Relaxed structures from a DFT study of C substituting for Si at the (110) twin boundary in MnP-type NiSi

They can include metastable forms and reference structures, such as a clean host or a free molecule. Learned potentials proposed many of the starting structures, and made any amorphous part.

A slab (1 C, 72 Ni and 71 Si atoms), relaxed in r2SCAN with the first 24 atoms held:
144
Lattice="5.5689 6.1081 0 -5.5689 6.1081 0 0 0 37.12" pbc="T T F"
Si -1.821 2.359 17.306
Si -1.821 8.467 17.306
Ni 0.339 1.717 17.931
Ni -2.386 4.613 17.909
Ni 3.183 4.613 17.909
Ni 0.339 7.825 17.931
Si 1.032 3.9 18.268
Si 1.032 10.008 18.268
Si -3.737 6.305 18.835
Si 1.832 6.305 18.835
Ni -0.304 5.476 19.248
Ni -3.089 8.527 19.225
Ni 2.48 8.527 19.225
Ni -0.304 11.584 19.248
Si -0.96 3.261 19.644
Si -0.96 9.369 19.644
Si -1.754 6.962 20.218
Si 3.815 6.962 20.218
Ni -2.452 4.786 20.535
Ni 3.117 4.786 20.535
Ni 0.395 1.574 20.56
Ni 0.395 7.682 20.56
Si -4.607 5.432 21.175
Si 0.962 5.431 21.175
Si -1.678 5.715 6.49
Si 3.891 5.715 6.491
Ni 0.268 0.665 6.888
Ni -2.466 3.627 6.942
Ni 3.103 3.627 6.942
Ni 0.268 6.774 6.888
Si 0.973 2.783 7.088
Si 0.973 8.891 7.088
Si -3.854 5.218 7.542
Si 1.715 5.218 7.542
Ni -3.096 7.355 8.02
Ni 2.473 7.355 8.02
Ni -0.346 4.448 8.071
Ni -0.346 10.556 8.07
Si -0.966 6.739 8.691
Si 4.603 6.739 8.691
Si -1.859 2.968 8.978
Si -1.859 9.077 8.978
Ni 0.361 2.3 9.463
Ni -2.451 5.244 9.475
Ni 3.118 5.244 9.475
Ni 0.362 8.408 9.463
Si 0.935 4.536 9.973
Si 0.935 10.643 9.973
Si -3.68 6.993 10.335
Si 1.889 6.993 10.335
Ni 2.45 3.13 10.918
Ni -0.331 6.241 10.872
Ni 5.237 6.241 10.872
Ni 2.45 9.238 10.918
Si -0.925 2.394 11.378
Si -0.925 8.502 11.378
Si -1.856 4.844 11.762
Si 3.712 4.844 11.762
Ni 0.348 4.104 12.251
Ni -2.437 7.094 12.316
Ni 3.132 7.095 12.316
Ni 0.348 10.212 12.251
Si -4.626 6.37 12.77
Si 0.943 6.37 12.77
Si 1.857 2.697 13.176
Si 1.857 8.805 13.176
Ni -0.328 1.974 13.664
Ni -3.115 4.958 13.697
Ni 2.454 4.958 13.698
Ni -0.328 8.082 13.664
Si -0.923 4.232 14.151
Si -0.923 10.34 14.151
Si -1.835 6.658 14.596
Si 3.734 6.658 14.597
Ni -5.215 5.937 15.036
Ni 0.354 5.937 15.037
Ni -2.43 2.811 15.074
Ni -2.43 8.919 15.074
Si 0.942 2.056 15.608
Si 0.942 8.165 15.608
Si -3.677 4.533 15.965
Si 1.891 4.533 15.966
Ni -0.319 3.791 16.379
Ni -0.319 9.899 16.381
Ni -3.122 6.759 16.513
Ni 2.447 6.759 16.514
Si -0.887 6.076 17
Si 4.683 6.076 16.999
Si 1.898 3.036 21.47
Si 1.895 9.143 21.474
Ni -0.344 3.722 21.949
Ni -0.337 9.828 21.975
Ni -3.106 6.866 22.101
Ni 2.465 6.859 22.116
Si -0.896 1.494 22.503
Si -0.889 7.604 22.514
Si -1.841 5.131 22.855
Si 3.732 5.127 22.869
Ni -2.439 2.908 23.432
Ni -5.219 5.874 23.405
Ni 0.362 5.888 23.4
Ni -2.434 9.008 23.441
Si 0.958 3.627 23.851
Si 0.946 9.74 23.902
Si -3.728 7.306 24.323
Si 1.868 7.314 24.345
Ni -0.342 1.929 24.742
Ni -3.111 5.051 24.799
Ni 2.465 5.067 24.793
Ni -0.329 8.051 24.782
Si -0.947 5.788 25.267
Si 4.67 5.777 25.347
Si -1.873 3.313 25.709
Si -1.895 9.45 25.714
Ni 0.364 4.091 26.065
Ni -2.441 7.203 26.195
Ni 0.344 10.167 26.215
Ni 3.167 7.174 26.258
Si 0.915 1.8 26.671
Si 0.987 7.925 26.695
Si -3.598 5.426 27.133
Si 1.836 5.493 27.135
Ni -0.356 6.224 27.489
Ni 2.353 3.232 27.64
Ni 5.355 6.189 27.62
Ni 2.512 9.304 27.712
Si -0.88 3.945 27.923
Si -1.156 10.186 28.01
Si -1.809 7.606 28.49
Si 3.6 7.153 28.6
Ni 0.243 8.543 28.746
Ni 0.312 2.234 28.932
Ni -2.279 5.329 29.084
Ni 2.469 5.179 29.351
Si -4.417 6.199 29.493
Si 0.523 6.491 29.645
C 1.703 3.401 29.714
Si 1.535 9.965 29.93
Ni -0.53 10.963 29.933
Ni 0.129 4.385 29.953
Ni 2.193 7.847 30.134
Si -1.677 3.131 30.182
Ni -3.189 7.845 30.156
Si -2.056 9.624 30.687

A slab (72 Ni and 72 Si atoms), relaxed in r2SCAN with the first 24 atoms held:
144
Lattice="5.5689 6.1081 0 -5.5689 6.1081 0 0 0 37.12" pbc="T T F"
Si -1.821 2.359 17.306
Si -1.821 8.467 17.306
Ni 0.339 1.717 17.931
Ni -2.386 4.613 17.909
Ni 3.183 4.613 17.909
Ni 0.339 7.825 17.931
Si 1.032 3.9 18.268
Si 1.032 10.008 18.268
Si -3.737 6.305 18.835
Si 1.832 6.305 18.835
Ni -0.304 5.476 19.248
Ni -3.089 8.527 19.225
Ni 2.48 8.527 19.225
Ni -0.304 11.584 19.248
Si -0.96 3.261 19.644
Si -0.96 9.369 19.644
Si -1.754 6.962 20.218
Si 3.815 6.962 20.218
Ni -2.452 4.786 20.535
Ni 3.117 4.786 20.535
Ni 0.395 1.574 20.56
Ni 0.395 7.682 20.56
Si -4.607 5.432 21.175
Si 0.962 5.431 21.175
Si -1.678 5.715 6.49
Si 3.89 5.716 6.492
Ni 0.267 0.666 6.888
Ni -2.466 3.628 6.943
Ni 3.103 3.628 6.943
Ni 0.267 6.774 6.888
Si 0.972 2.784 7.088
Si 0.972 8.892 7.088
Si -3.854 5.219 7.542
Si 1.714 5.219 7.542
Ni -3.097 7.356 8.02
Ni 2.472 7.356 8.02
Ni -0.347 4.449 8.071
Ni -0.347 10.557 8.071
Si -0.967 6.74 8.691
Si 4.603 6.74 8.692
Si -1.859 2.969 8.978
Si -1.859 9.077 8.978
Ni 0.361 2.301 9.463
Ni -2.452 5.244 9.476
Ni 3.117 5.244 9.475
Ni 0.361 8.409 9.463
Si 0.935 4.536 9.973
Si 0.935 10.644 9.973
Si -3.681 6.993 10.335
Si 1.888 6.993 10.336
Ni 2.45 3.13 10.918
Ni -0.332 6.241 10.872
Ni 5.237 6.242 10.873
Ni 2.45 9.238 10.918
Si -0.926 2.395 11.379
Si -0.926 8.503 11.378
Si -1.857 4.844 11.763
Si 3.712 4.844 11.763
Ni 0.348 4.104 12.251
Ni -2.438 7.095 12.316
Ni 3.131 7.095 12.316
Ni 0.348 10.213 12.251
Si -4.627 6.37 12.77
Si 0.942 6.37 12.77
Si 1.857 2.698 13.176
Si 1.856 8.806 13.176
Ni -0.329 1.975 13.665
Ni -3.115 4.959 13.697
Ni 2.454 4.958 13.697
Ni -0.329 8.083 13.664
Si -0.923 4.233 14.151
Si -0.923 10.341 14.151
Si -1.835 6.658 14.596
Si 3.734 6.658 14.597
Ni -5.216 5.937 15.036
Ni 0.353 5.937 15.036
Ni -2.43 2.811 15.074
Ni -2.43 8.92 15.074
Si 0.942 2.056 15.608
Si 0.942 8.165 15.608
Si -3.677 4.533 15.965
Si 1.891 4.533 15.966
Ni -0.319 3.791 16.379
Ni -0.319 9.9 16.38
Ni -3.122 6.76 16.513
Ni 2.447 6.759 16.514
Si -0.886 6.076 16.999
Si 4.683 6.077 16.999
Si 1.895 3.037 21.471
Si 1.894 9.144 21.478
Ni -0.344 3.723 21.95
Ni -0.339 9.828 21.978
Ni -3.105 6.866 22.093
Ni 2.464 6.862 22.119
Si -0.903 1.498 22.504
Si -0.889 7.604 22.516
Si -1.837 5.134 22.857
Si 3.721 5.126 22.873
Ni -2.44 2.911 23.437
Ni -5.225 5.874 23.395
Ni 0.371 5.893 23.401
Ni -2.435 9.008 23.439
Si 0.952 3.628 23.859
Si 0.955 9.749 23.905
Si -3.751 7.312 24.298
Si 1.868 7.317 24.365
Ni -0.359 1.934 24.744
Ni -3.099 5.056 24.802
Ni 2.463 5.063 24.808
Ni -0.314 8.059 24.778
Si -0.923 5.777 25.271
Si 4.653 5.795 25.327
Si -1.891 3.315 25.726
Si -1.84 9.476 25.695
Ni 0.367 4.085 26.085
Ni -2.421 7.212 26.114
Ni 0.352 10.173 26.205
Ni 3.127 7.179 26.285
Si 0.919 1.817 26.681
Si 0.941 7.931 26.76
Si -3.599 5.47 27.139
Si 1.842 5.504 27.216
Ni 2.376 3.274 27.536
Ni -0.337 6.192 27.516
Ni 5.364 6.182 27.468
Ni 2.463 9.327 27.74
Si -0.844 3.835 27.944
Si -1.126 10.274 28.105
Si -1.899 7.639 28.272
Si 3.599 7.055 28.635
Ni 0.102 8.495 28.928
Ni 0.129 1.953 29.031
Ni -2.218 5.31 29.073
Ni 2.574 5.117 29.44
Si 0.528 6.399 29.727
Si 1.503 10.097 29.805
Si 1.977 2.927 29.928
Ni 0.154 4.271 29.926
Ni -0.385 11.569 29.884
Si -3.958 6.512 29.961
Ni 2.14 7.906 30.119
Si -1.683 3.09 30.195
Ni -1.911 7.517 30.438
Si -1.298 9.702 30.649

A slab (1 C, 72 Ni and 71 Si atoms), relaxed in r2SCAN with the first 24 atoms held:
144
Lattice="5.5689 6.1081 0 -5.5689 6.1081 0 0 0 37.12" pbc="T T F"
Si -1.821 2.359 17.306
Si -1.821 8.467 17.306
Ni 0.339 1.717 17.931
Ni -2.386 4.613 17.909
Ni 3.183 4.613 17.909
Ni 0.339 7.825 17.931
Si 1.032 3.9 18.268
Si 1.032 10.008 18.268
Si -3.737 6.305 18.835
Si 1.832 6.305 18.835
Ni -0.304 5.476 19.248
Ni -3.089 8.527 19.225
Ni 2.48 8.527 19.225
Ni -0.304 11.584 19.248
Si -0.96 3.261 19.644
Si -0.96 9.369 19.644
Si -1.754 6.962 20.218
Si 3.815 6.962 20.218
Ni -2.452 4.786 20.535
Ni 3.117 4.786 20.535
Ni 0.395 1.574 20.56
Ni 0.395 7.682 20.56
Si -4.607 5.432 21.175
Si 0.962 5.431 21.175
Si -1.679 5.719 6.491
Si 3.89 5.719 6.491
Ni 0.267 0.669 6.888
Ni -2.466 3.631 6.942
Ni 3.102 3.631 6.942
Ni 0.267 6.777 6.888
Si 0.972 2.787 7.088
Si 0.972 8.895 7.089
Si -3.855 5.222 7.542
Si 1.714 5.222 7.542
Ni -3.097 7.359 8.02
Ni 2.472 7.359 8.02
Ni -0.347 4.452 8.071
Ni -0.347 10.56 8.071
Si -0.967 6.743 8.692
Si 4.602 6.743 8.692
Si -1.86 2.972 8.978
Si -1.86 9.08 8.978
Ni 0.361 2.304 9.463
Ni -2.452 5.247 9.476
Ni 3.117 5.247 9.476
Ni 0.361 8.412 9.463
Si 0.935 4.539 9.973
Si 0.935 10.647 9.973
Si -3.681 6.996 10.335
Si 1.888 6.996 10.335
Ni 2.45 3.132 10.918
Ni -0.332 6.244 10.872
Ni 5.237 6.244 10.872
Ni 2.45 9.24 10.918
Si -0.926 2.397 11.378
Si -0.926 8.505 11.379
Si -1.857 4.846 11.763
Si 3.712 4.846 11.763
Ni 0.348 4.106 12.251
Ni -2.438 7.097 12.316
Ni 3.131 7.097 12.316
Ni 0.348 10.214 12.25
Si -4.627 6.372 12.77
Si 0.942 6.372 12.77
Si 1.856 2.699 13.176
Si 1.856 8.807 13.176
Ni -0.329 1.976 13.664
Ni -3.115 4.96 13.698
Ni 2.454 4.96 13.698
Ni -0.329 8.084 13.665
Si -0.924 4.233 14.151
Si -0.923 10.342 14.151
Si -1.835 6.659 14.596
Si 3.734 6.659 14.596
Ni -5.215 5.938 15.037
Ni 0.353 5.937 15.037
Ni -2.43 2.812 15.074
Ni -2.43 8.92 15.074
Si 0.942 2.057 15.608
Si 0.942 8.165 15.608
Si -3.678 4.533 15.966
Si 1.891 4.533 15.966
Ni -0.319 3.791 16.38
Ni -0.319 9.899 16.379
Ni -3.122 6.759 16.513
Ni 2.447 6.759 16.513
Si -0.886 6.076 17
Si 4.682 6.076 16.999
Si 1.897 3.035 21.471
Si 1.899 9.142 21.469
Ni -0.341 3.723 21.963
Ni -0.342 9.831 21.954
Ni -3.105 6.861 22.11
Ni 2.464 6.859 22.106
Si -0.89 1.494 22.508
Si -0.893 7.602 22.507
Si -1.842 5.128 22.868
Si 3.731 5.128 22.862
Ni -2.432 2.898 23.437
Ni -5.214 5.883 23.406
Ni 0.35 5.878 23.409
Ni -2.435 9.009 23.434
Si 0.955 3.626 23.871
Si 0.956 9.736 23.861
Si -3.716 7.312 24.345
Si 1.847 7.312 24.324
Ni -0.33 1.933 24.764
Ni -3.112 5.06 24.798
Ni 2.458 5.063 24.793
Ni -0.336 8.041 24.757
Si -0.92 5.796 25.335
Si 4.641 5.792 25.312
Si -1.845 3.351 25.688
Si -1.872 9.435 25.692
Ni 0.366 4.077 26.131
Ni 0.356 10.184 26.106
Ni -2.449 7.172 26.242
Ni 3.133 7.203 26.208
Si 0.898 1.817 26.74
Si 0.927 7.904 26.691
Si -3.753 5.485 27.112
Si 1.886 5.469 27.108
Ni 2.439 3.218 27.609
Ni -0.3 6.163 27.627
Ni 5.225 6.191 27.597
Ni 2.45 9.335 27.583
Si -0.974 3.952 28.008
Si -0.932 10.047 27.98
Si -1.768 7.622 28.479
Si 3.725 7.578 28.533
Ni 0.358 8.389 28.832
Ni -2.482 5.427 28.945
Ni 0.272 2.288 28.953
Ni 3.151 5.343 29.001
Si 1.079 6.274 29.52
Si -4.588 6.214 29.615
Si 1.688 9.961 29.856
Si 1.6 3.886 29.98
Ni -0.371 4.741 30.017
Ni -3.128 7.958 30.104
Ni -0.458 10.479 30.118
Ni 2.353 7.883 30.207
C -2.138 9.673 30.192
Si -1.57 3.088 30.632

A slab (1 C, 72 Ni and 71 Si atoms), relaxed in r2SCAN with the first 24 atoms held:
144
Lattice="5.5689 6.1081 0 -5.5689 6.1081 0 0 0 37.12" pbc="T T F"
Si -1.821 2.359 17.306
Si -1.821 8.467 17.306
Ni 0.339 1.717 17.931
Ni -2.386 4.613 17.909
Ni 3.183 4.613 17.909
Ni 0.339 7.825 17.931
Si 1.032 3.9 18.268
Si 1.032 10.008 18.268
Si -3.737 6.305 18.835
Si 1.832 6.305 18.835
Ni -0.304 5.476 19.248
Ni -3.089 8.527 19.225
Ni 2.48 8.527 19.225
Ni -0.304 11.584 19.248
Si -0.96 3.261 19.644
Si -0.96 9.369 19.644
Si -1.754 6.962 20.218
Si 3.815 6.962 20.218
Ni -2.452 4.786 20.535
Ni 3.117 4.786 20.535
Ni 0.395 1.574 20.56
Ni 0.395 7.682 20.56
Si -4.607 5.432 21.175
Si 0.962 5.431 21.175
Si -1.678 5.715 6.491
Si 3.891 5.715 6.491
Ni 0.268 0.665 6.888
Ni -2.466 3.627 6.942
Ni 3.103 3.627 6.942
Ni 0.268 6.774 6.888
Si 0.972 2.783 7.088
Si 0.972 8.891 7.089
Si -3.854 5.218 7.542
Si 1.715 5.218 7.542
Ni -3.097 7.355 8.02
Ni 2.472 7.355 8.02
Ni -0.346 4.448 8.071
Ni -0.346 10.556 8.071
Si -0.966 6.739 8.691
Si 4.603 6.739 8.691
Si -1.859 2.968 8.978
Si -1.859 9.076 8.978
Ni 0.361 2.3 9.463
Ni -2.451 5.243 9.476
Ni 3.117 5.243 9.476
Ni 0.361 8.408 9.463
Si 0.935 4.535 9.973
Si 0.935 10.643 9.973
Si -3.68 6.993 10.335
Si 1.889 6.993 10.335
Ni 2.45 3.129 10.918
Ni -0.332 6.241 10.872
Ni 5.237 6.241 10.872
Ni 2.45 9.237 10.918
Si -0.926 2.394 11.379
Si -0.926 8.502 11.378
Si -1.857 4.843 11.763
Si 3.712 4.843 11.763
Ni 0.348 4.104 12.25
Ni -2.437 7.094 12.316
Ni 3.132 7.094 12.316
Ni 0.348 10.212 12.25
Si -4.627 6.369 12.77
Si 0.943 6.369 12.77
Si 1.857 2.697 13.176
Si 1.857 8.805 13.176
Ni -0.328 1.974 13.664
Ni -3.115 4.958 13.698
Ni 2.454 4.957 13.697
Ni -0.328 8.082 13.664
Si -0.923 4.232 14.151
Si -0.923 10.34 14.151
Si -1.835 6.657 14.596
Si 3.734 6.657 14.596
Ni -5.215 5.936 15.037
Ni 0.354 5.936 15.037
Ni -2.43 2.81 15.074
Ni -2.43 8.918 15.074
Si 0.942 2.056 15.608
Si 0.942 8.164 15.608
Si -3.677 4.532 15.966
Si 1.892 4.532 15.966
Ni -0.319 3.791 16.379
Ni -0.319 9.899 16.379
Ni -3.121 6.759 16.513
Ni 2.448 6.759 16.513
Si -0.886 6.076 17
Si 4.683 6.076 16.999
Si 1.894 3.036 21.464
Si 1.901 9.142 21.472
Ni -0.346 3.726 21.958
Ni -0.337 9.829 21.959
Ni -3.106 6.861 22.108
Ni 2.464 6.858 22.113
Si -0.89 1.497 22.511
Si -0.892 7.598 22.503
Si -1.847 5.128 22.873
Si 3.736 5.128 22.86
Ni -2.434 2.9 23.44
Ni -5.215 5.883 23.407
Ni 0.35 5.879 23.411
Ni -2.435 9.008 23.42
Si 0.95 3.621 23.863
Si 0.961 9.739 23.87
Si -3.718 7.314 24.337
Si 1.858 7.31 24.342
Ni -0.337 1.932 24.768
Ni -3.116 5.062 24.812
Ni 2.456 5.06 24.78
Ni -0.328 8.04 24.75
Si -0.935 5.801 25.325
Si 4.646 5.796 25.323
Si -1.862 3.34 25.704
Si -1.846 9.448 25.659
Ni 0.339 4.079 26.112
Ni 0.37 10.194 26.125
Ni -2.447 7.19 26.231
Ni 3.132 7.191 26.249
Si 0.915 1.819 26.716
Si 0.916 7.92 26.704
Si 1.822 5.482 27.055
Si -3.72 5.494 27.156
Ni 2.442 3.25 27.546
Ni -0.34 6.179 27.632
Ni 5.265 6.208 27.6
Ni 2.45 9.349 27.612
Si -0.955 3.966 28.035
Si -0.972 10.08 27.966
Si -1.836 7.623 28.494
Si 3.818 7.672 28.548
Ni 3.158 5.504 28.82
Ni 0.292 8.395 28.823
Ni 0.374 2.31 28.917
Ni -2.482 5.38 29.041
Si 1.074 6.268 29.503
Si -4.657 6.184 29.676
Si 1.869 3.902 29.853
Si 1.565 9.961 29.884
Ni -0.212 4.616 30.035
Ni 2.342 7.904 30.136
Ni -3.138 7.852 30.195
Ni -0.62 10.394 30.163
C -1.962 9.229 30.474
Si -1.709 3.239 30.638

A slab (1 C, 72 Ni and 71 Si atoms), relaxed in r2SCAN with the first 24 atoms held:
144
Lattice="5.5689 6.1081 0 -5.5689 6.1081 0 0 0 37.12" pbc="T T F"
Si -1.821 2.359 17.306
Si -1.821 8.467 17.306
Ni 0.339 1.717 17.931
Ni -2.386 4.613 17.909
Ni 3.183 4.613 17.909
Ni 0.339 7.825 17.931
Si 1.032 3.9 18.268
Si 1.032 10.008 18.268
Si -3.737 6.305 18.835
Si 1.832 6.305 18.835
Ni -0.304 5.476 19.248
Ni -3.089 8.527 19.225
Ni 2.48 8.527 19.225
Ni -0.304 11.584 19.248
Si -0.96 3.261 19.644
Si -0.96 9.369 19.644
Si -1.754 6.962 20.218
Si 3.815 6.962 20.218
Ni -2.452 4.786 20.535
Ni 3.117 4.786 20.535
Ni 0.395 1.574 20.56
Ni 0.395 7.682 20.56
Si -4.607 5.432 21.175
Si 0.962 5.431 21.175
Si -1.703 5.747 6.585
Ni 0.351 0.82 6.949
Ni 0.295 6.774 6.894
Ni 3.198 3.626 6.982
Ni -2.519 3.661 6.98
Si 1.118 2.889 7.127
Si 0.868 8.952 7.131
Si -3.911 5.257 7.545
Si 1.864 5.3 7.502
Ni -0.292 4.471 8.044
Ni -3.037 7.365 8.06
Ni 2.375 7.48 8.156
Ni -0.363 10.648 8.191
Si 4.502 6.736 8.558
Si -0.906 6.774 8.72
Si -1.817 3.005 8.973
Si -1.853 9.124 9.035
Ni 0.36 2.301 9.417
Ni -2.43 5.261 9.465
Ni 3.094 5.285 9.527
Ni 0.347 8.469 9.55
Si 0.932 4.553 9.956
Si 0.982 10.676 9.994
Si -3.676 7.016 10.333
Si 1.852 7.004 10.383
Ni 5.237 6.25 10.814
Ni 2.434 3.153 10.943
Ni -0.336 6.255 10.895
Ni 2.473 9.245 10.915
Si -0.901 2.386 11.358
Si -0.956 8.513 11.418
Si -1.849 4.848 11.758
Si 3.725 4.86 11.775
Ni 0.346 4.105 12.244
Ni 0.355 10.21 12.247
Ni -2.45 7.096 12.328
Ni 3.143 7.101 12.307
Si -4.644 6.364 12.747
Si 0.944 6.373 12.786
Si 1.846 2.698 13.184
Si 1.863 8.802 13.177
Ni -0.331 1.973 13.659
Ni -3.118 4.956 13.685
Ni 2.454 4.958 13.702
Ni -0.329 8.085 13.683
Si -0.923 4.233 14.146
Si -0.924 10.341 14.149
Si -1.839 6.651 14.601
Si 3.733 6.661 14.592
Ni -5.217 5.935 15.031
Ni 0.352 5.936 15.043
Ni -2.428 2.814 15.078
Ni -2.433 8.917 15.076
Si 0.938 2.055 15.605
Si 0.947 8.163 15.616
Si -3.677 4.536 15.962
Si 1.891 4.53 15.967
Ni -0.319 3.792 16.381
Ni -0.318 9.899 16.376
Ni -3.126 6.76 16.516
Ni 2.45 6.756 16.514
Si -0.889 6.078 17.001
Si 4.685 6.075 16.998
Si 1.892 3.037 21.463
Si 1.901 9.142 21.471
Ni -0.339 9.829 21.95
Ni -0.346 3.724 21.957
Ni -3.107 6.86 22.11
Ni 2.465 6.859 22.116
Si -0.89 1.498 22.513
Si -0.892 7.6 22.506
Si -1.845 5.128 22.866
Si 3.737 5.127 22.857
Ni -2.435 2.902 23.441
Ni -5.217 5.884 23.413
Ni 0.352 5.883 23.407
Ni -2.435 9.01 23.416
Si 0.949 3.617 23.859
Si 0.957 9.737 23.861
Si -3.715 7.317 24.342
Si 1.858 7.311 24.343
Ni -0.333 1.929 24.775
Ni -3.117 5.061 24.799
Ni 2.456 5.058 24.774
Ni -0.33 8.045 24.756
Si -0.933 5.794 25.315
Si 4.64 5.794 25.323
Si -1.865 3.343 25.704
Si -1.861 9.444 25.665
Ni 0.34 4.066 26.11
Ni 0.361 10.199 26.12
Ni -2.438 7.184 26.228
Ni 3.139 7.196 26.251
Si 0.921 1.832 26.737
Si 0.92 7.925 26.701
Si 1.827 5.478 27.03
Si -3.722 5.496 27.128
Ni 2.442 3.261 27.579
Ni -0.332 6.185 27.607
Ni 5.272 6.216 27.605
Ni 2.438 9.349 27.624
Si -0.958 3.977 28.028
Si -0.951 10.081 27.987
Si -1.818 7.635 28.458
Si 3.82 7.671 28.544
Ni 3.167 5.503 28.798
Ni 0.305 8.414 28.879
Ni 0.361 2.344 28.963
Ni -2.468 5.421 29.001
Si 1.111 6.264 29.426
Si -4.607 6.241 29.637
Si 1.818 3.928 29.919
Si 1.636 10.002 29.876
Ni -0.248 4.685 30.026
Ni 2.353 7.91 30.142
Ni -3.076 7.845 30.2
Ni -0.517 10.558 30.164
Si -1.609 3.162 30.62
C -2.158 9.636 30.735
Si -0.938 8.29 30.996

A slab (1 C, 72 Ni and 71 Si atoms), relaxed in r2SCAN with the first 24 atoms held:
144
Lattice="5.5689 6.1081 0 -5.5689 6.1081 0 0 0 37.12" pbc="T T F"
Si -1.821 2.359 17.306
Si -1.821 8.467 17.306
Ni 0.339 1.717 17.931
Ni -2.386 4.613 17.909
Ni 3.183 4.613 17.909
Ni 0.339 7.825 17.931
Si 1.032 3.9 18.268
Si 1.032 10.008 18.268
Si -3.737 6.305 18.835
Si 1.832 6.305 18.835
Ni -0.304 5.476 19.248
Ni -3.089 8.527 19.225
Ni 2.48 8.527 19.225
Ni -0.304 11.584 19.248
Si -0.96 3.261 19.644
Si -0.96 9.369 19.644
Si -1.754 6.962 20.218
Si 3.815 6.962 20.218
Ni -2.452 4.786 20.535
Ni 3.117 4.786 20.535
Ni 0.395 1.574 20.56
Ni 0.395 7.682 20.56
Si -4.607 5.432 21.175
Si 0.962 5.431 21.175
Si -0.824 5.412 6.382
Si 3.835 5.846 6.628
Ni 0.379 0.924 7.01
C 1.457 2.412 7.039
Ni -2.243 3.863 7.04
Ni 0.253 7.222 6.986
Ni 2.8 3.7 7.124
Si 1.207 9.191 7.077
Si -3.752 5.382 7.534
Si 1.549 5.522 7.486
Ni 0.24 3.653 7.551
Ni -0.353 10.672 8.01
Ni 2.531 7.534 8.085
Ni -3.142 7.506 8.22
Si -1.019 6.774 8.676
Si 4.618 6.829 8.772
Si -1.674 3.123 9.006
Si -1.774 9.172 9.028
Ni 3.092 5.302 9.412
Ni 0.382 8.462 9.42
Ni -2.482 5.311 9.516
Ni 0.362 2.314 9.678
Si 0.889 4.525 9.825
Si 0.92 10.681 9.948
Si 1.876 7.016 10.339
Si -3.689 6.994 10.462
Ni -0.323 6.233 10.816
Ni 2.457 3.169 10.916
Ni 5.236 6.262 10.919
Ni 2.449 9.264 10.892
Si -0.908 8.505 11.365
Si -0.969 2.409 11.452
Si 3.698 4.869 11.732
Si -1.856 4.868 11.757
Ni 0.349 4.109 12.224
Ni 0.341 10.228 12.243
Ni 3.109 7.109 12.339
Ni -2.412 7.113 12.352
Si 0.918 6.373 12.745
Si -4.621 6.375 12.818
Si 1.853 2.707 13.176
Si 1.844 8.827 13.165
Ni -0.329 1.982 13.7
Ni -3.106 4.96 13.711
Ni 2.446 4.96 13.668
Ni -0.327 8.099 13.669
Si -0.914 4.236 14.139
Si -0.929 10.353 14.144
Si 3.726 6.648 14.604
Si -1.823 6.66 14.609
Ni 0.358 5.94 15.026
Ni -2.43 2.808 15.065
Ni -5.219 5.936 15.056
Ni -2.427 8.925 15.073
Si 0.955 2.056 15.622
Si 0.944 8.167 15.607
Si -3.674 4.527 15.969
Si 1.896 4.539 15.956
Ni -0.317 3.787 16.373
Ni -0.319 9.898 16.378
Ni -3.117 6.755 16.519
Ni 2.444 6.762 16.519
Si -0.88 6.072 16.996
Si 4.677 6.077 17.006
Si 1.898 3.034 21.468
Si 1.898 9.142 21.468
Ni -0.342 3.723 21.957
Ni -0.341 9.832 21.956
Ni -3.105 6.859 22.112
Ni 2.464 6.86 22.113
Si -0.891 1.494 22.507
Si -0.891 7.603 22.507
Si -1.838 5.128 22.864
Si 3.731 5.129 22.865
Ni -2.435 2.901 23.432
Ni -5.215 5.882 23.408
Ni 0.353 5.883 23.408
Ni -2.435 9.009 23.431
Si 0.954 3.627 23.864
Si 0.954 9.735 23.864
Si -3.718 7.314 24.341
Si 1.851 7.315 24.342
Ni -0.332 1.935 24.759
Ni -3.112 5.061 24.793
Ni 2.457 5.061 24.792
Ni -0.332 8.043 24.759
Si -0.926 5.798 25.324
Si 4.643 5.798 25.325
Si -1.86 3.339 25.686
Si -1.859 9.447 25.686
Ni 0.35 4.075 26.117
Ni 0.351 10.184 26.117
Ni -2.435 7.199 26.231
Ni 3.133 7.198 26.233
Si 0.909 1.816 26.722
Si 0.909 7.924 26.723
Si -3.726 5.486 27.083
Si 1.842 5.486 27.082
Ni 2.44 3.237 27.6
Ni -0.316 6.19 27.612
Ni 5.254 6.19 27.613
Ni 2.44 9.345 27.601
Si -0.97 3.974 27.995
Si -0.97 10.083 27.994
Si -1.796 7.626 28.521
Si 3.775 7.627 28.522
Ni 0.312 2.347 28.912
Ni -2.429 5.443 28.914
Ni 3.139 5.444 28.912
Ni 0.311 8.456 28.912
Si -4.5 6.295 29.514
Si 1.068 6.295 29.512
Si 1.752 3.904 29.876
Si 1.749 10.012 29.876
Ni -0.295 4.684 30.01
Ni -0.298 10.794 30.009
Ni -3.198 7.904 30.162
Ni 2.37 7.904 30.162
Si -1.513 3.047 30.624
Si -1.509 9.153 30.623
